Relaxed structures from a DFT study of N2 adsorbed on Mo(110) precovered with 16.9 Si per nm²

They can include metastable forms and reference structures, such as a clean host or a free molecule. Learned potentials proposed many of the starting structures, and made any amorphous part.

A slab (Mo64N2Si19), relaxed in rev-vdW-DF2 with the first 32 atoms held:
85
Lattice="10.9074 0 0 -3.6358 10.2836 0 0 0 25" pbc="T T F"
Mo 0 0 6
Mo 2.727 0 6
Mo 5.454 0 6
Mo 8.181 0 6
Mo -0.909 2.571 6
Mo 1.818 2.571 6
Mo 4.545 2.571 6
Mo 7.272 2.571 6
Mo -1.818 5.142 6
Mo 0.909 5.142 6
Mo 3.636 5.142 6
Mo 6.363 5.142 6
Mo -2.727 7.713 6
Mo 0 7.713 6
Mo 2.727 7.713 6
Mo 5.454 7.713 6
Mo 0.909 1.285 8.226
Mo 3.636 1.285 8.226
Mo 6.363 1.285 8.226
Mo 9.089 1.285 8.226
Mo 0 3.856 8.226
Mo 2.727 3.856 8.226
Mo 5.454 3.856 8.226
Mo 8.181 3.856 8.226
Mo -0.909 6.427 8.226
Mo 1.818 6.427 8.226
Mo 4.545 6.427 8.226
Mo 7.272 6.427 8.226
Mo -1.818 8.998 8.226
Mo 0.909 8.998 8.226
Mo 3.636 8.998 8.226
Mo 6.363 8.998 8.226
Mo 5.443 0.002 10.437
Mo -0.896 2.558 10.414
Mo 7.28 2.565 10.412
Mo 0.912 5.144 10.416
Mo 3.645 5.136 10.43
Mo 9.084 5.151 10.437
Mo 2.726 7.709 10.416
Mo 4.561 10.275 10.414
Mo 2.726 0 10.53
Mo 1.829 2.557 10.454
Mo 4.542 2.557 10.473
Mo 6.375 5.149 10.473
Mo -2.727 7.713 10.53
Mo -0.019 7.726 10.458
Mo 5.471 7.707 10.454
Mo -3.618 10.271 10.483
Mo 6.402 1.246 12.603
Mo 0.905 1.304 12.644
Mo 8.231 3.833 12.603
Mo 0.012 3.865 12.617
Mo 2.733 3.861 12.622
Mo -0.892 6.407 12.648
Mo 1.823 6.424 12.639
Mo 4.543 6.419 12.622
Mo 0.933 8.988 12.648
Mo 3.631 8.984 12.616
Mo 6.344 8.995 12.644
Mo 9.074 1.296 12.671
Mo 5.517 3.812 12.675
Mo 3.689 1.28 12.83
Mo 7.294 6.379 12.828
Mo -1.783 8.974 12.927
Si 5.323 0.179 14.703
Si 7.12 2.678 14.654
Si 1.264 3.073 14.746
Si 4.025 3.31 14.741
Si 8.877 5.207 14.703
Si 5.495 5.384 14.741
Si -0.165 7.829 14.713
Si 4.795 8.067 14.747
Si 7.783 0.243 14.76
Si 10.364 0.384 14.77
Si 9.636 2.865 14.761
Si 0.418 5.453 14.792
Si 2.993 5.599 14.753
Si 2.269 8.073 14.792
Si 2.021 0.697 14.858
Si 7.286 8.144 14.858
Si -1.779 8.969 16.08
Si 3.888 1.448 16.167
Si 7.202 6.134 16.17
N 3.841 5.397 18.285
N 3.503 4.436 18.703

A slab (Mo64N2Si19), relaxed in rev-vdW-DF2 with the first 32 atoms held:
85
Lattice="10.9074 0 0 -3.6358 10.2836 0 0 0 25" pbc="T T F"
Mo 0 0 6
Mo 2.727 0 6
Mo 5.454 0 6
Mo 8.181 0 6
Mo -0.909 2.571 6
Mo 1.818 2.571 6
Mo 4.545 2.571 6
Mo 7.272 2.571 6
Mo -1.818 5.142 6
Mo 0.909 5.142 6
Mo 3.636 5.142 6
Mo 6.363 5.142 6
Mo -2.727 7.713 6
Mo 0 7.713 6
Mo 2.727 7.713 6
Mo 5.454 7.713 6
Mo 0.909 1.285 8.226
Mo 3.636 1.285 8.226
Mo 6.363 1.285 8.226
Mo 9.089 1.285 8.226
Mo 0 3.856 8.226
Mo 2.727 3.856 8.226
Mo 5.454 3.856 8.226
Mo 8.181 3.856 8.226
Mo -0.909 6.427 8.226
Mo 1.818 6.427 8.226
Mo 4.545 6.427 8.226
Mo 7.272 6.427 8.226
Mo -1.818 8.998 8.226
Mo 0.909 8.998 8.226
Mo 3.636 8.998 8.226
Mo 6.363 8.998 8.226
Mo 5.443 0.002 10.436
Mo -0.896 2.559 10.413
Mo 7.279 2.566 10.412
Mo 0.912 5.144 10.416
Mo 3.645 5.136 10.431
Mo 9.084 5.151 10.437
Mo 2.726 7.709 10.417
Mo 4.561 10.275 10.413
Mo 2.727 0 10.53
Mo 1.83 2.557 10.453
Mo 4.542 2.557 10.473
Mo 6.375 5.149 10.473
Mo -2.727 7.713 10.529
Mo -0.019 7.726 10.458
Mo 5.471 7.706 10.454
Mo -3.618 10.271 10.482
Mo 6.401 1.246 12.604
Mo 0.905 1.304 12.64
Mo 8.231 3.833 12.603
Mo 0.012 3.866 12.615
Mo 2.734 3.861 12.624
Mo -0.891 6.407 12.648
Mo 1.824 6.423 12.642
Mo 4.542 6.419 12.624
Mo 0.934 8.988 12.648
Mo 3.632 8.984 12.616
Mo 6.344 8.995 12.643
Mo 9.073 1.296 12.669
Mo 5.516 3.812 12.678
Mo 3.688 1.279 12.827
Mo 7.295 6.38 12.829
Mo -1.782 8.974 12.927
Si 5.321 0.179 14.704
Si 7.122 2.678 14.654
Si 1.264 3.071 14.742
Si 4.025 3.308 14.744
Si 8.877 5.206 14.703
Si 5.493 5.386 14.744
Si -0.165 7.829 14.713
Si 4.797 8.069 14.745
Si 7.781 0.245 14.762
Si 10.364 0.384 14.767
Si 9.638 2.865 14.758
Si 0.416 5.451 14.793
Si 2.99 5.597 14.764
Si 2.27 8.073 14.791
Si 2.022 0.697 14.854
Si 7.288 8.146 14.858
Si -1.778 8.971 16.079
Si 3.886 1.446 16.17
Si 7.204 6.136 16.169
N 0.147 1.254 18.423
N 0.76 2.168 18.403

A slab (Mo64N2Si19), relaxed in rev-vdW-DF2 with the first 32 atoms held:
85
Lattice="10.9074 0 0 -3.6358 10.2836 0 0 0 25" pbc="T T F"
Mo 0 0 6
Mo 2.727 0 6
Mo 5.454 0 6
Mo 8.181 0 6
Mo -0.909 2.571 6
Mo 1.818 2.571 6
Mo 4.545 2.571 6
Mo 7.272 2.571 6
Mo -1.818 5.142 6
Mo 0.909 5.142 6
Mo 3.636 5.142 6
Mo 6.363 5.142 6
Mo -2.727 7.713 6
Mo 0 7.713 6
Mo 2.727 7.713 6
Mo 5.454 7.713 6
Mo 0.909 1.285 8.226
Mo 3.636 1.285 8.226
Mo 6.363 1.285 8.226
Mo 9.089 1.285 8.226
Mo 0 3.856 8.226
Mo 2.727 3.856 8.226
Mo 5.454 3.856 8.226
Mo 8.181 3.856 8.226
Mo -0.909 6.427 8.226
Mo 1.818 6.427 8.226
Mo 4.545 6.427 8.226
Mo 7.272 6.427 8.226
Mo -1.818 8.998 8.226
Mo 0.909 8.998 8.226
Mo 3.636 8.998 8.226
Mo 6.363 8.998 8.226
Mo 5.443 0.002 10.436
Mo -0.896 2.558 10.414
Mo 7.28 2.565 10.412
Mo 0.912 5.144 10.416
Mo 3.645 5.135 10.43
Mo 9.084 5.151 10.437
Mo 2.726 7.709 10.416
Mo 4.561 10.275 10.414
Mo 2.727 0.001 10.529
Mo 1.829 2.557 10.454
Mo 4.542 2.557 10.473
Mo 6.375 5.149 10.473
Mo -2.727 7.713 10.53
Mo -0.019 7.726 10.458
Mo 5.471 7.707 10.454
Mo -3.618 10.271 10.483
Mo 6.402 1.246 12.603
Mo 0.906 1.304 12.644
Mo 8.231 3.832 12.603
Mo 0.012 3.865 12.616
Mo 2.734 3.861 12.622
Mo -0.891 6.408 12.648
Mo 1.823 6.423 12.639
Mo 4.542 6.42 12.622
Mo 0.933 8.988 12.648
Mo 3.631 8.984 12.616
Mo 6.344 8.995 12.644
Mo 9.074 1.296 12.671
Mo 5.517 3.812 12.676
Mo 3.689 1.28 12.827
Mo 7.295 6.379 12.83
Mo -1.783 8.973 12.927
Si 5.322 0.179 14.703
Si 7.121 2.677 14.654
Si 1.264 3.074 14.747
Si 4.027 3.308 14.742
Si 8.878 5.205 14.703
Si 5.493 5.385 14.741
Si -0.165 7.83 14.713
Si 4.795 8.067 14.747
Si 7.782 0.243 14.76
Si 10.365 0.384 14.77
Si 9.637 2.865 14.76
Si 0.417 5.454 14.792
Si 2.992 5.595 14.754
Si 2.269 8.072 14.792
Si 2.022 0.7 14.858
Si 7.288 8.145 14.858
Si -1.778 8.971 16.08
Si 3.89 1.448 16.17
Si 7.203 6.134 16.166
N 3.516 4.816 18.286
N 4.352 5.392 18.713

A slab (Mo64N2Si19), relaxed in rev-vdW-DF2 with the first 32 atoms held:
85
Lattice="10.9074 0 0 -3.6358 10.2836 0 0 0 25" pbc="T T F"
Mo 0 0 6
Mo 2.727 0 6
Mo 5.454 0 6
Mo 8.181 0 6
Mo -0.909 2.571 6
Mo 1.818 2.571 6
Mo 4.545 2.571 6
Mo 7.272 2.571 6
Mo -1.818 5.142 6
Mo 0.909 5.142 6
Mo 3.636 5.142 6
Mo 6.363 5.142 6
Mo -2.727 7.713 6
Mo 0 7.713 6
Mo 2.727 7.713 6
Mo 5.454 7.713 6
Mo 0.909 1.285 8.226
Mo 3.636 1.285 8.226
Mo 6.363 1.285 8.226
Mo 9.089 1.285 8.226
Mo 0 3.856 8.226
Mo 2.727 3.856 8.226
Mo 5.454 3.856 8.226
Mo 8.181 3.856 8.226
Mo -0.909 6.427 8.226
Mo 1.818 6.427 8.226
Mo 4.545 6.427 8.226
Mo 7.272 6.427 8.226
Mo -1.818 8.998 8.226
Mo 0.909 8.998 8.226
Mo 3.636 8.998 8.226
Mo 6.363 8.998 8.226
Mo 5.443 0.002 10.437
Mo -0.896 2.558 10.413
Mo 7.279 2.566 10.412
Mo 0.912 5.144 10.417
Mo 3.645 5.135 10.431
Mo 9.084 5.151 10.437
Mo 2.725 7.709 10.416
Mo 4.561 10.276 10.413
Mo 2.727 0.001 10.53
Mo 1.829 2.557 10.454
Mo 4.542 2.557 10.473
Mo 6.375 5.149 10.473
Mo -2.727 7.713 10.53
Mo -0.019 7.726 10.459
Mo 5.471 7.706 10.453
Mo -3.617 10.271 10.482
Mo 6.402 1.246 12.603
Mo 0.905 1.303 12.644
Mo 8.231 3.833 12.604
Mo 0.012 3.865 12.616
Mo 2.734 3.862 12.624
Mo -0.891 6.407 12.648
Mo 1.824 6.423 12.642
Mo 4.543 6.419 12.623
Mo 0.934 8.988 12.648
Mo 3.631 8.984 12.614
Mo 6.344 8.995 12.641
Mo 9.074 1.298 12.669
Mo 5.517 3.812 12.678
Mo 3.688 1.28 12.829
Mo 7.295 6.38 12.828
Mo -1.782 8.973 12.928
Si 5.323 0.179 14.704
Si 7.121 2.676 14.654
Si 1.264 3.07 14.745
Si 4.025 3.309 14.743
Si 8.878 5.207 14.704
Si 5.494 5.386 14.743
Si -0.163 7.829 14.713
Si 4.798 8.065 14.739
Si 7.784 0.242 14.757
Si 10.362 0.384 14.768
Si 9.635 2.866 14.762
Si 0.418 5.452 14.791
Si 2.991 5.599 14.764
Si 2.271 8.076 14.794
Si 2.021 0.696 14.859
Si 7.288 8.146 14.856
Si -1.779 8.968 16.081
Si 3.889 1.447 16.168
Si 7.204 6.136 16.169
N 4.902 9.276 18.329
N 5.984 9.284 18.536

A slab (Mo64N2Si19), relaxed in rev-vdW-DF2 with the first 32 atoms held:
85
Lattice="10.9074 0 0 -3.6358 10.2836 0 0 0 25" pbc="T T F"
Mo 0 0 6
Mo 2.727 0 6
Mo 5.454 0 6
Mo 8.181 0 6
Mo -0.909 2.571 6
Mo 1.818 2.571 6
Mo 4.545 2.571 6
Mo 7.272 2.571 6
Mo -1.818 5.142 6
Mo 0.909 5.142 6
Mo 3.636 5.142 6
Mo 6.363 5.142 6
Mo -2.727 7.713 6
Mo 0 7.713 6
Mo 2.727 7.713 6
Mo 5.454 7.713 6
Mo 0.909 1.285 8.226
Mo 3.636 1.285 8.226
Mo 6.363 1.285 8.226
Mo 9.089 1.285 8.226
Mo 0 3.856 8.226
Mo 2.727 3.856 8.226
Mo 5.454 3.856 8.226
Mo 8.181 3.856 8.226
Mo -0.909 6.427 8.226
Mo 1.818 6.427 8.226
Mo 4.545 6.427 8.226
Mo 7.272 6.427 8.226
Mo -1.818 8.998 8.226
Mo 0.909 8.998 8.226
Mo 3.636 8.998 8.226
Mo 6.363 8.998 8.226
Mo 5.443 0.003 10.436
Mo -0.896 2.558 10.414
Mo 7.279 2.565 10.413
Mo 0.912 5.144 10.416
Mo 3.645 5.135 10.431
Mo 9.084 5.151 10.436
Mo 2.726 7.709 10.416
Mo 4.561 10.276 10.413
Mo 2.727 0.001 10.529
Mo 1.83 2.557 10.454
Mo 4.542 2.557 10.473
Mo 6.375 5.149 10.473
Mo -2.728 7.713 10.53
Mo -0.019 7.726 10.457
Mo 5.471 7.707 10.454
Mo -3.618 10.271 10.483
Mo 6.401 1.246 12.604
Mo 0.906 1.304 12.644
Mo 8.231 3.833 12.603
Mo 0.012 3.865 12.616
Mo 2.734 3.862 12.624
Mo -0.891 6.407 12.646
Mo 1.824 6.423 12.639
Mo 4.543 6.419 12.624
Mo 0.934 8.989 12.645
Mo 3.632 8.984 12.615
Mo 6.344 8.995 12.643
Mo 9.074 1.296 12.671
Mo 5.516 3.812 12.677
Mo 3.688 1.28 12.829
Mo 7.294 6.38 12.828
Mo -1.783 8.974 12.925
Si 5.32 0.178 14.704
Si 7.122 2.677 14.654
Si 1.264 3.072 14.746
Si 4.025 3.309 14.744
Si 8.878 5.207 14.703
Si 5.494 5.385 14.744
Si -0.163 7.828 14.709
Si 4.797 8.068 14.746
Si 7.78 0.243 14.761
Si 10.364 0.384 14.77
Si 9.636 2.866 14.761
Si 0.417 5.452 14.788
Si 2.991 5.599 14.763
Si 2.272 8.074 14.785
Si 2.022 0.695 14.858
Si 7.29 8.146 14.857
Si -1.773 8.966 16.081
Si 3.887 1.446 16.171
Si 7.205 6.136 16.168
N 1.222 7.497 18.338
N 1.328 6.406 18.45
